Relaxed structures: Pnma Mg2SiO4(100) on P63mc CdS(10-10)

3 cells of Mg2SiO4(100) on 3 of CdS(10-10), with [01-1] along [1-21-3]; the film is strained by +4.4% and −4.6% in the plane and +0.4% along its normal. The learned potential PET-MAD placed the film on the substrate, for up to three pairs of terminations. DFT then relaxed up to 6 Å on each side of the interface, with the rest of the substrate held and the rest of the film rigid, and the same atoms of each slab alone.

The interface (36 Cd, 48 Mg, 96 O, 36 S and 24 Si atoms), relaxed in r2SCAN+rVV10:
240
Lattice="4.1492 6.7608 0 -8.2985 6.7608 0 0 0 53.76" pbc="T T F"
S -2.075 4.019 6.686
S 2.075 4.019 6.686
S -2.075 10.78 6.686
Cd -6.221 6.305 7.438
Cd -2.071 6.305 7.438
Cd 2.078 6.305 7.438
Cd 0 3.365 7.926
Cd -4.149 10.125 7.926
Cd 0 10.125 7.926
S 0.002 0.775 8.075
S -4.147 7.536 8.075
S 0.002 7.536 8.075
S -4.149 4.176 10.392
S 0 4.177 10.392
S -4.149 10.937 10.392
Cd -4.149 6.713 10.494
Cd 0 6.713 10.494
Cd -4.149 13.474 10.494
Cd -2.075 3.383 11.618
Cd 2.075 3.383 11.618
S -6.224 7.603 11.618
S -2.075 7.603 11.618
S 2.075 7.603 11.618
Cd -2.075 10.144 11.618
S -2.075 4.223 14.014
S 2.075 4.223 14.014
Cd -6.224 6.764 14.014
Cd -2.075 6.763 14.014
Cd 2.075 6.764 14.014
S -2.075 10.983 14.014
S 0 0.842 15.212
Cd -4.149 3.383 15.212
Cd 0 3.383 15.212
S -4.149 7.603 15.212
S 0 7.603 15.212
Cd -4.149 10.144 15.212
Cd 0 0.003 17.607
S -4.149 4.223 17.607
S 0 4.223 17.607
Cd -4.149 6.763 17.607
Cd 0 6.764 17.607
S -4.149 10.983 17.607
Cd -2.075 3.383 18.805
Cd 2.075 3.383 18.805
S -6.224 7.603 18.805
S -2.075 7.603 18.805
S 2.075 7.603 18.805
Cd -2.075 10.144 18.805
S -2.075 4.223 21.201
S 2.075 4.223 21.201
Cd -6.224 6.764 21.201
Cd -2.075 6.763 21.201
Cd 2.075 6.764 21.201
S -2.075 10.983 21.201
S -4.15 7.774 22.171
Cd -0.027 9.974 22.25
S 0.003 0.839 22.341
Cd 0.041 3.398 22.394
S -0.009 7.48 22.446
Cd -4.159 10.288 22.562
Cd -4.245 6.873 24.466
S -4.234 4.288 24.557
Cd -4.201 13.324 24.666
S 0.3 4.271 24.82
Cd -2 3.509 25.001
Cd -0.016 6.824 25.023
S -4.363 10.79 25.151
S 2.163 7.897 25.608
S -2.246 7.648 25.785
S -6.235 6.918 25.889
Cd -1.892 10.148 26.046
Cd -6.519 9.322 26.106
Mg -2.824 6.465 27.898
Mg -4.318 11.096 27.88
Mg -1.51 1.794 27.968
O 0.387 2.019 28.048
O -2.405 10.882 28.063
O -4.022 4.977 28.252
O -1.001 6.184 28.343
O -5.452 9.579 28.251
O 1.517 7.133 28.485
Si -5.516 5.133 28.881
Si 1.359 2.918 28.984
Si -0.009 7.281 29.014
O -0.467 8.83 29.036
O -5.984 6.642 29.111
O 0.975 4.427 29.239
O -1.751 3.07 29.441
O -3.149 7.609 29.443
O -4.502 12.146 29.482
Mg -3.595 3.68 29.876
Mg -4.965 8.221 29.906
Mg -0.788 4.886 29.964
Mg -2.125 9.341 29.971
Mg 1.941 5.988 30.073
Mg -7.625 7.099 30.076
O -6.753 8.898 30.432
O -1.251 11.141 30.369
O 0.131 6.663 30.563
O -2.527 5.359 30.898
O 3.074 7.634 30.928
O -3.869 9.872 30.854
Si -1.575 2.408 30.965
Si -2.961 6.907 30.951
Si -4.303 11.416 30.972
O -3.055 2.592 31.611
O -4.436 7.104 31.614
O -0.615 3.525 31.672
O 2.545 4.839 31.68
O -2.01 8.034 31.667
O -3.34 12.53 31.687
Mg 1.311 3.249 32.213
Mg -5.569 5.478 32.188
Mg -0.085 7.753 32.232
Mg -2.146 4.39 32.796
Mg 3.394 6.635 32.824
Mg -3.532 8.883 32.802
O 0.435 1.454 33.404
O -4.062 4.661 33.379
O -0.948 5.962 33.404
O 1.47 6.914 33.379
O -5.445 9.168 33.379
O -2.331 10.469 33.404
O 0.953 4.225 34.119
Si 0.518 5.776 34.092
O -5.962 6.479 34.119
Si -6.397 8.03 34.092
O -0.43 8.733 34.119
Si -0.865 10.283 34.092
O -1.915 3.299 34.514
O -3.298 7.806 34.514
O -4.681 12.314 34.514
Mg -0.097 2.616 35.058
Mg -4.247 5.995 35.055
Mg -1.48 7.123 35.058
Mg 1.286 8.249 35.055
Mg -5.63 10.502 35.055
Mg -2.864 11.63 35.058
O 0.335 6.439 35.6
O -6.581 8.693 35.6
O -1.049 10.947 35.6
O -1.152 1.006 35.994
Si -2.099 3.962 36.022
O -2.535 5.513 35.994
Si 3.433 6.216 36.022
Si -3.482 8.469 36.022
O -3.918 10.02 35.994
O -3.05 2.825 36.736
O -0.632 3.779 36.707
O 2.482 5.078 36.736
O -4.434 7.332 36.736
O -2.015 8.286 36.707
O -3.398 12.793 36.707
Mg 0.569 5.36 37.315
Mg -6.346 7.614 37.315
Mg -0.814 9.867 37.315
Mg -1.506 1.98 37.877
Mg -2.889 6.487 37.877
Mg -4.272 10.994 37.877
O 0.406 1.7 38.456
O -4.09 4.907 38.485
O -0.977 6.207 38.456
O 1.442 7.16 38.485
O -5.473 9.414 38.485
O -2.36 10.715 38.456
Si 1.358 2.837 39.17
O 0.921 4.387 39.198
Si -5.558 5.09 39.17
O -5.995 6.641 39.198
Si -0.025 7.344 39.17
O -0.462 8.895 39.198
O -1.742 3.06 39.592
O -3.125 7.567 39.592
O -4.508 12.074 39.592
Mg -3.557 3.745 40.135
Mg -0.79 4.87 40.137
Mg 1.975 5.999 40.135
Mg -7.706 7.123 40.137
Mg -4.94 8.252 40.135
Mg -2.174 9.377 40.137
O -5.374 4.428 40.678
O 0.158 6.681 40.678
O -6.757 8.935 40.678
Si -1.56 2.397 41.1
O -2.505 5.354 41.073
Si -2.943 6.904 41.1
O 3.027 7.607 41.073
O -3.888 9.861 41.073
Si -4.326 11.411 41.1
O -3.026 2.581 41.787
O -0.607 3.535 41.813
O 2.506 4.834 41.787
O -4.409 7.088 41.787
O -1.99 8.042 41.813
O -3.373 12.549 41.813
Mg 1.311 3.261 42.389
Mg -5.604 5.515 42.389
Mg -0.072 7.769 42.389
Mg -2.136 4.356 42.992
Mg 3.396 6.61 42.992
Mg -3.519 8.863 42.992
O 0.429 1.462 43.527
O -4.059 4.655 43.504
O -0.954 5.969 43.527
O 1.473 6.909 43.504
O -5.442 9.163 43.504
O -2.338 10.476 43.527
Si 0.515 5.785 44.194
Si -6.401 8.039 44.194
Si -0.868 10.292 44.194
O 0.963 4.244 44.299
O -5.953 6.497 44.299
O -0.42 8.751 44.299
O -1.917 3.246 44.718
O -3.301 7.753 44.718
O -4.684 12.26 44.718
Mg -0.15 2.54 45.229
Mg -4.217 5.986 45.238
Mg -1.533 7.047 45.229
Mg 1.316 8.24 45.238
Mg -5.6 10.493 45.238
Mg -2.916 11.554 45.229
O 0.302 6.484 45.703
O -6.613 8.738 45.703
O -1.081 10.991 45.703
O -1.13 0.943 46.082
O -2.514 5.45 46.082
O -3.897 9.958 46.082
Si -2.096 3.917 46.246
Si 3.436 6.17 46.246
Si -3.479 8.424 46.246
O -3.118 2.867 46.947
O -0.595 3.769 46.875
O 2.414 5.12 46.947
O -4.502 7.374 46.947
O -1.978 8.276 46.875
O -3.361 12.783 46.875
Mg 0.563 5.22 47.1
Mg -6.352 7.473 47.1
Mg -0.82 9.727 47.1

The strained slab of Pnma Mg2SiO4(100) alone (48 Mg, 96 O and 24 Si atoms), relaxed in r2SCAN+rVV10:
168
Lattice="4.1492 6.7608 0 -8.2985 6.7608 0 0 0 33.6" pbc="T T F"
Mg -1.52 1.816 7.322
Mg -2.903 6.323 7.322
Mg -4.286 10.83 7.322
O 0.331 1.73 7.432
O -1.052 6.237 7.431
O -2.435 10.745 7.432
O -4.064 4.875 7.504
O 1.468 7.13 7.504
O -5.447 9.383 7.504
Si 1.352 2.779 8.14
Si -5.563 5.033 8.14
Si -0.031 7.286 8.14
O 0.937 4.315 8.303
O -5.978 6.569 8.303
O -0.445 8.822 8.303
O -1.782 3.105 8.687
O -3.165 7.612 8.687
O -4.548 12.119 8.687
Mg -3.62 3.659 9.162
Mg -0.763 4.851 9.153
Mg 1.912 5.913 9.162
Mg -7.679 7.105 9.153
Mg -5.003 8.166 9.162
Mg -2.146 9.358 9.153
O 0.147 6.618 9.668
O -6.769 8.871 9.668
O -1.237 11.125 9.668
O -2.503 5.371 10.085
O 3.029 7.625 10.085
O -3.886 9.878 10.085
Si -1.571 2.405 10.198
Si -2.954 6.913 10.198
Si -4.337 11.419 10.198
O -3.042 2.586 10.861
O -0.61 3.527 10.887
O 2.491 4.839 10.861
O -4.425 7.093 10.861
O -1.993 8.034 10.887
O -3.376 12.541 10.887
Mg 1.312 3.223 11.406
Mg -5.604 5.476 11.406
Mg -0.071 7.73 11.406
Mg -2.152 4.386 12.013
Mg 3.38 6.639 12.013
Mg -3.535 8.893 12.013
O 0.426 1.452 12.608
O -4.071 4.658 12.584
O -0.957 5.959 12.608
O 1.461 6.912 12.584
O -5.454 9.165 12.584
O -2.34 10.466 12.608
O 0.944 4.223 13.323
Si 0.509 5.774 13.296
O -5.971 6.476 13.323
Si -6.407 8.027 13.296
O -0.439 8.73 13.323
Si -0.874 10.281 13.296
O -1.924 3.297 13.718
O -3.307 7.804 13.718
O -4.69 12.311 13.718
Mg -0.106 2.613 14.262
Mg -4.256 5.993 14.259
Mg -1.49 7.12 14.262
Mg 1.277 8.246 14.259
Mg -5.639 10.5 14.259
Mg -2.873 11.627 14.262
O 0.326 6.437 14.804
O -6.59 8.691 14.804
O -1.058 10.944 14.804
O -1.161 1.003 15.198
Si -2.108 3.959 15.226
O -2.544 5.51 15.198
Si 3.424 6.213 15.226
Si -3.492 8.467 15.226
O -3.928 10.017 15.198
O -3.059 2.822 15.94
O -0.641 3.776 15.911
O 2.473 5.076 15.94
O -4.443 7.329 15.94
O -2.024 8.284 15.911
O -3.407 12.791 15.911
Mg 0.56 5.357 16.519
Mg -6.355 7.611 16.519
Mg -0.823 9.865 16.519
Mg -1.515 1.977 17.081
Mg -2.898 6.484 17.081
Mg -4.281 10.992 17.081
O 0.397 1.698 17.66
O -4.099 4.904 17.689
O -0.986 6.205 17.66
O 1.433 7.158 17.689
O -5.482 9.411 17.689
O -2.369 10.712 17.66
Si 1.349 2.834 18.374
O 0.912 4.385 18.402
Si -5.567 5.088 18.374
O -6.004 6.638 18.402
Si -0.034 7.342 18.374
O -0.471 8.892 18.402
O -1.751 3.057 18.796
O -3.134 7.564 18.796
O -4.517 12.072 18.796
Mg -3.566 3.742 19.339
Mg -0.8 4.867 19.341
Mg 1.966 5.996 19.339
Mg -7.715 7.121 19.341
Mg -4.949 8.249 19.339
Mg -2.183 9.374 19.341
O -5.383 4.425 19.882
O 0.149 6.679 19.882
O -6.766 8.932 19.882
Si -1.569 2.394 20.304
O -2.514 5.351 20.277
Si -2.952 6.901 20.304
O 3.018 7.605 20.277
O -3.897 9.858 20.277
Si -4.335 11.408 20.304
O -3.035 2.578 20.991
O -0.616 3.532 21.017
O 2.497 4.832 20.991
O -4.418 7.085 20.991
O -1.999 8.039 21.017
O -3.382 12.546 21.017
Mg 1.302 3.259 21.593
Mg -5.613 5.512 21.593
Mg -0.081 7.766 21.593
Mg -2.145 4.353 22.196
Mg 3.387 6.607 22.196
Mg -3.528 8.861 22.196
O 0.42 1.459 22.731
O -4.068 4.653 22.708
O -0.964 5.966 22.731
O 1.464 6.907 22.708
O -5.451 9.16 22.708
O -2.347 10.474 22.731
Si 0.506 5.782 23.398
Si -6.41 8.036 23.398
Si -0.877 10.29 23.398
O 0.954 4.241 23.503
O -5.962 6.495 23.503
O -0.43 8.748 23.503
O -1.927 3.243 23.922
O -3.31 7.75 23.922
O -4.693 12.257 23.922
Mg -0.159 2.537 24.433
Mg -4.226 5.983 24.442
Mg -1.542 7.044 24.433
Mg 1.307 8.237 24.442
Mg -5.609 10.491 24.442
Mg -2.925 11.552 24.433
O 0.293 6.482 24.907
O -6.622 8.735 24.907
O -1.09 10.989 24.907
O -1.139 0.941 25.285
O -2.523 5.448 25.285
O -3.906 9.955 25.285
Si -2.105 3.914 25.45
Si 3.427 6.168 25.45
Si -3.488 8.421 25.45
O -0.604 3.766 26.079
O -1.987 8.274 26.079
O -3.37 12.781 26.079
O -3.127 2.864 26.151
O 2.405 5.118 26.151
O -4.511 7.371 26.151
Mg 0.554 5.217 26.304
Mg -6.361 7.471 26.304
Mg -0.829 9.724 26.304
